Relaxed structures: amorphous Co71Hf20Zr9

A learned potential made each cell by melting and quenching, and DFT then relaxed it at 0 K.

A cell of the glass, with its volume free (Co70Hf20Zr9), relaxed in r2SCAN:
99
Lattice="11.112 0 0 0 11.112 0 0 0 11.112" pbc="T T T"
Hf 3.339 8.564 0.156
Co 0.404 9.102 0.254
Co 10.351 2.982 0.426
Hf 6.862 7.6 0.439
Co 2.128 10.824 0.618
Co 9.906 7.27 0.686
Hf 3.988 3.335 0.788
Co 4.635 6.236 1.024
Co 1.256 7.034 0.993
Co 8.02 2.666 1.232
Hf 8.584 5.128 1.213
Co 9.066 9.669 1.177
Hf 4.422 0.076 1.562
Co 6.11 4.533 1.575
Co 0.19 4.926 1.583
Co 2.462 5.188 1.585
Co 7.36 0.402 1.67
Co 9.643 1.019 1.822
Zr 1.448 1.876 1.859
Co 0.226 10.544 2.136
Co 5.952 2.229 2.306
Co 6.859 9.36 2.316
Co 4.724 8.774 2.409
Co 2.103 8.936 2.437
Co 10.82 8.282 2.499
Co 8.512 7.697 2.734
Co 3.391 6.95 2.872
Hf 10.053 3.157 3.216
Co 3.77 1.918 3.292
Hf 6.081 6.693 3.301
Co 1.583 4.038 3.412
Co 9.988 5.825 3.378
Co 2.386 10.985 3.492
Co 7.261 4.038 3.554
Co 5.966 0.034 3.68
Hf 4.253 4.323 3.69
Co 7.983 1.719 3.827
Zr 8.933 10.345 3.824
Co 11.086 0.798 4.127
Hf 1.266 6.656 4.155
Co 0.682 9.515 4.321
Co 5.815 2.311 4.62
Co 9.957 8.04 4.637
Co 6.641 8.944 4.63
Co 1.774 2.129 4.736
Co 8.12 6.466 4.815
Zr 3.87 8.919 4.924
Co 4.075 0.465 5.072
Co 8.865 4.224 5.226
Co 3.876 6.336 5.203
Co 0.228 4.242 5.317
Co 6.151 4.778 5.528
Co 2.526 4.484 5.714
Co 10.165 6.175 5.968
Co 6.187 7.176 6.045
Zr 6.758 0.158 6.131
Co 7.327 2.817 6.244
Co 10.28 10.369 6.164
Zr 9.791 1.898 6.333
Hf 1.73 11.008 6.326
Co 0.508 8.293 6.355
Zr 4.048 2.589 6.563
Hf 8.519 8.558 6.739
Co 1.194 2.583 6.946
Co 4.161 10.702 7.238
Hf 1.409 6.065 7.3
Hf 7.989 5.42 7.443
Co 5.61 8.899 7.361
Co 10.538 4.377 7.563
Zr 4.649 5.699 7.562
Co 6.229 3.438 8.098
Hf 3.043 8.501 8.121
Co 0.317 0.67 8.183
Co 10.105 7.08 8.208
Co 9.194 11.028 8.198
Co 7.52 1.431 8.299
Co 11.077 9.41 8.273
Co 5.232 1.221 8.375
Co 2.196 3.989 8.417
Co 7.038 7.566 8.662
Co 6.834 10.266 8.803
Co 0.244 2.837 9.12
Co 4.227 3.455 9.354
Zr 2.772 1.353 9.521
Co 1.741 10.12 9.508
Hf 8.793 3.145 9.571
Co 4.989 7.538 9.633
Co 0.975 7.709 9.593
Co 4.495 10.341 9.687
Hf 9.064 8.916 9.826
Co 8.47 6.168 9.974
Hf 10.908 5.409 10.075
Hf 2.972 5.838 10.094
Hf 6.184 4.986 10.158
Co 8.316 0.454 10.547
Zr 10.836 0.48 10.617
Hf 6.129 1.714 10.62
Co 1.56 3.633 10.942
Co 6.451 10.053 11.077

A cell of the glass, with its volume free (Co72Hf20Zr9), relaxed in r2SCAN:
101
Lattice="11.1701 0 0 0 11.1701 0 0 0 11.1701" pbc="T T T"
Co 6.455 8.182 0.211
Co 4.101 7.814 0.416
Co 9.567 5.441 0.487
Co 8.972 0.369 0.583
Co 6.683 1.127 0.662
Co 4.161 1.629 0.887
Co 0.614 6.313 0.914
Co 1.859 2.255 1.117
Hf 1.781 8.771 1.144
Co 5.194 5.82 1.241
Zr 9.997 8.421 1.319
Co 10.512 2.782 1.537
Zr 4.841 10.202 1.535
Co 7.641 9.659 1.578
Hf 0.195 0.278 1.674
Hf 5.959 3.305 1.805
Co 1.053 4.393 2.223
Zr 7.458 6.73 2.178
Co 8.441 1.768 2.395
Co 8.265 4.205 2.376
Hf 2.992 6.32 2.386
Co 3.492 3.7 2.605
Co 2.508 10.998 2.609
Co 10.037 5.662 2.773
Co 5.105 7.887 2.887
Co 6.316 0.843 3
Co 9.251 10.681 2.997
Co 0.636 6.998 3.182
Co 4.051 1.464 3.267
Co 1.584 2.357 3.534
Co 2.87 8.793 3.584
Co 9.251 7.827 3.694
Hf 7.047 9.624 4.042
Zr 10.188 3.332 4.131
Hf 5.254 5.222 4.088
Hf 0.374 9.298 4.062
Co 11.072 0.775 4.205
Co 7.015 3.057 4.168
Co 2.099 4.816 4.292
Co 4.503 10.253 4.252
Co 8.385 1.098 4.656
Co 6.645 7.388 4.945
Co 3.854 2.983 4.997
Co 4.068 7.307 5.014
Hf 8.169 5.497 5.164
Co 10.763 6.046 5.154
Co 1.823 6.901 5.207
Co 9.415 10.277 5.348
Zr 2.432 0.395 5.418
Zr 5.745 0.997 5.644
Co 9.15 8.036 5.908
Co 2.475 9.062 6.034
Hf 1.458 3.311 6.183
Co 8.02 2.848 6.258
Co 5.742 3.742 6.304
Co 3.494 4.932 6.378
Co 0.351 10.324 6.374
Hf 10.383 1.359 6.633
Hf 5.084 9.008 6.638
Co 7.482 9.583 6.606
Co 5.492 6.156 6.743
Co 9.944 4.154 6.759
Co 0.331 7.898 6.752
Co 8.034 0.542 7.155
Co 0.677 5.545 7.309
Co 7.374 7.29 7.398
Co 9.615 6.466 7.526
Hf 2.82 7.139 7.698
Co 1.485 1.009 7.91
Hf 3.842 2.069 7.917
Co 3.553 10.527 8.04
Hf 9.668 9.49 8.064
Co 6.525 2.187 8.179
Hf 7.448 4.672 8.205
Co 5.969 10.998 8.214
Co 1.351 9.678 8.274
Co 0.284 3.115 8.405
Co 4.803 4.448 8.449
Co 9.055 2.561 8.464
Co 2.38 4.699 8.739
Co 7.033 8.978 8.901
Co 9.827 4.832 9.162
Co 8.107 0.593 9.43
Hf 5.34 6.801 9.435
Hf 0.284 7.227 9.551
Co 4.789 9.473 9.75
Co 2.136 2.449 9.791
Hf 10.75 0.986 9.87
Co 2.693 8.586 9.868
Co 5.017 0.835 10.028
Hf 8.408 7.022 10.019
Co 5.873 2.974 10.245
Co 0.16 9.749 10.419
Zr 2.545 0.041 10.493
Co 8.955 9.585 10.461
Co 2.417 6.379 10.584
Co 6.709 10.41 10.65
Hf 0.5 4.12 10.76
Co 6.781 5.064 10.878
Zr 8.484 3.007 10.957
Zr 3.695 4.152 11.057

A cell of the glass, with its volume free (Co70Hf20Zr9), relaxed in r2SCAN:
99
Lattice="11.108 0 0 0 11.108 0 0 0 11.108" pbc="T T T"
Hf 0.313 9.173 0.006
Co 5.178 4.148 0.243
Co 6.735 7.998 0.317
Co 7.436 1.097 0.414
Co 9.275 4.772 0.693
Co 2.249 3.514 1.232
Hf 4.938 1.518 1.38
Co 8.946 7.172 1.359
Co 4.813 8.142 1.413
Co 3.615 10.19 1.434
Co 2.373 8.216 1.474
Co 2.22 1.093 1.646
Zr 8.58 9.758 1.598
Co 0.149 0.028 1.695
Co 9.397 1.084 1.728
Hf 3.419 5.775 1.667
Hf 0.273 6.355 1.748
Zr 6.811 5.802 1.879
Hf 7.676 2.977 2.148
Co 5.95 10.308 2.226
Hf 11.036 2.963 2.282
Co 5.226 3.882 2.508
Co 10.876 8.73 2.567
Co 6.748 8.131 2.777
Co 1.707 10.037 2.912
Co 9.55 4.962 3.046
Co 7.581 0.585 3.236
Co 1.511 4.732 3.319
Co 1.934 7.366 3.533
Co 3.599 0.308 3.578
Hf 3.158 2.93 3.579
Hf 4.055 8.785 3.799
Co 1.126 1.247 3.899
Zr 9.089 7.38 4.026
Co 9.251 2.01 4.126
Hf 10.128 10.626 4.287
Co 6.256 6.829 4.533
Zr 5.674 1.603 4.586
Co 5.648 4.365 4.605
Co 0.577 8.627 4.788
Hf 6.876 9.616 4.817
Zr 3.592 5.762 4.925
Co 10.622 3.678 4.966
Hf 8.054 4.336 5.1
Co 1.949 10.522 5.181
Hf 0.584 5.942 5.314
Co 1.845 3.565 5.714
Co 3.007 1.419 5.798
Co 4.346 10.357 5.892
Hf 7.994 1.008 6.234
Co 4.208 3.391 6.316
Co 5.076 8.012 6.258
Hf 0.194 1.528 6.354
Co 7.669 7.273 6.423
Co 10.375 7.755 6.521
Co 8.901 9.471 6.501
Co 5.708 5.702 6.583
Hf 2.493 8.24 6.566
Co 9.583 5.543 6.781
Co 6.547 3.193 6.911
Co 0.353 9.907 6.852
Co 2.625 5.267 7.303
Co 8.998 3.138 7.354
Co 6.295 10.071 7.354
Co 0.192 4.002 7.46
Co 2.489 10.973 7.494
Hf 5.066 1.163 7.751
Co 9.715 0.232 7.881
Co 7.572 5.203 7.918
Hf 2.278 2.656 8.319
Co 4.19 9.497 8.269
Hf 0.616 6.506 8.413
Co 8.955 7.167 8.449
Co 8.122 9.822 8.646
Zr 4.893 4.425 8.688
Co 3.514 6.982 8.682
Zr 6.189 7.581 8.7
Co 10.403 9.025 8.71
Co 1.81 8.971 8.941
Co 0.638 0.09 8.955
Co 7.69 1.037 8.985
Co 10.486 2.217 8.981
Co 9.59 4.755 9.135
Hf 7.46 3.454 9.962
Co 5.402 1.825 10.076
Co 2.918 5.071 10.11
Zr 2.995 0.098 10.207
Co 7.817 6.104 10.322
Co 9.519 0.011 10.359
Co 8.703 8.489 10.385
Zr 6.034 10.313 10.409
Hf 0.573 4.202 10.528
Co 10.277 6.698 10.476
Co 3.713 8.562 10.502
Co 3.309 2.693 10.565
Co 4.951 6.436 10.729
Co 1.843 7.03 10.656
Co 0.682 1.464 10.917
Co 9.517 2.541 11.051

A cell of the glass, with its volume free (Co72Hf20Zr9), relaxed in r2SCAN:
101
Lattice="11.1476 0 0 0 11.1476 0 0 0 11.1476" pbc="T T T"
Co 8.272 4.89 0.071
Hf 7.189 10.333 0.132
Hf 10.262 10.626 0.143
Co 6.159 5.847 0.45
Co 1.699 10.24 0.637
Co 5.443 0.865 0.659
Co 10.414 2.767 0.785
Hf 5.915 3.368 0.889
Co 3.962 6.869 1.093
Hf 8.288 7.713 1.061
Co 10.912 8.182 1.146
Co 3.572 4.412 1.239
Hf 4.223 9.791 1.243
Co 2.063 8.207 1.72
Zr 3.124 1.584 1.783
Zr 10.294 5.348 1.756
Co 9.364 0.971 1.916
Co 0.597 1.131 1.877
Co 5.96 7.682 1.989
Co 1.23 3.724 2.079
Co 8.352 3.342 2.219
Co 7.708 5.654 2.372
Co 2.369 5.972 2.624
Co 8.965 9.844 2.608
Hf 7.092 1.056 2.741
Co 0.24 9.954 2.688
Co 6.64 9.617 2.888
Hf 5.253 5.33 3.14
Co 4.964 2.546 3.187
Co 10.321 2.828 3.247
Co 2.462 10.443 3.173
Co 9.937 7.451 3.275
Co 4.807 0.004 3.425
Co 2.967 3.776 3.642
Hf 4.332 8.204 3.73
Co 10.308 0.51 4.019
Co 1.248 2.024 3.952
Hf 7.598 7.731 4.312
Zr 1.295 7.984 4.287
Co 6.736 3.367 4.362
Zr 0.573 4.881 4.462
Co 3.336 1.487 4.612
Zr 8.713 4.794 4.585
Co 10.18 9.328 4.761
Co 8.143 10.623 4.761
Co 8.468 1.894 4.944
Co 3.174 5.806 4.894
Co 6.057 9.726 5.277
Co 3.676 10.32 5.341
Co 4.571 3.845 5.385
Co 5.631 6.247 5.544
Co 10.775 2.436 5.649
Hf 1.216 10.969 5.572
Hf 5.768 1.363 5.735
Co 10.3 7.009 5.671
Co 9.845 0.173 6.39
Hf 2.201 3.196 6.388
Hf 3.524 8.014 6.5
Co 1.532 6.085 6.59
Co 10.074 4.655 6.71
Co 8.256 6.356 6.739
Co 6.307 7.953 6.902
Co 3.544 0.851 7.006
Co 0.644 8.621 6.984
Co 7.348 11.007 6.98
Zr 6.597 4.334 7.079
Zr 8.942 8.9 7.092
Co 3.917 5.503 7.179
Co 5.044 10.166 7.418
Hf 8.824 2.166 7.55
Co 0.571 1.241 7.64
Co 4.399 3.2 7.931
Co 0.139 3.481 8.221
Hf 10.797 6.508 8.329
Hf 2.443 10.099 8.504
Co 10.871 10.383 8.477
Co 2.325 7.168 8.621
Co 2.555 1.939 8.73
Co 2.038 4.762 8.703
Co 4.697 7.967 8.716
Co 8.825 4.547 8.822
Co 6.86 9.398 8.838
Hf 5.861 1.152 8.95
Co 8.651 11.081 9.035
Zr 7.399 6.747 9.238
Co 10.451 1.807 9.631
Co 6.57 3.909 9.611
Hf 4.351 5.394 9.839
Co 9.262 8.777 9.812
Co 4.867 10.073 9.893
Co 0.6 8.602 10.011
Co 1.127 0.561 10.071
Co 4.183 2.719 10.264
Co 10.683 4.402 10.273
Co 3.377 0.538 10.539
Co 3.096 8.332 10.493
Co 9.93 6.645 10.596
Zr 8.243 2.123 10.79
Hf 1.681 3.15 10.785
Co 5.638 8.019 10.815
Hf 1.521 6.244 11.038
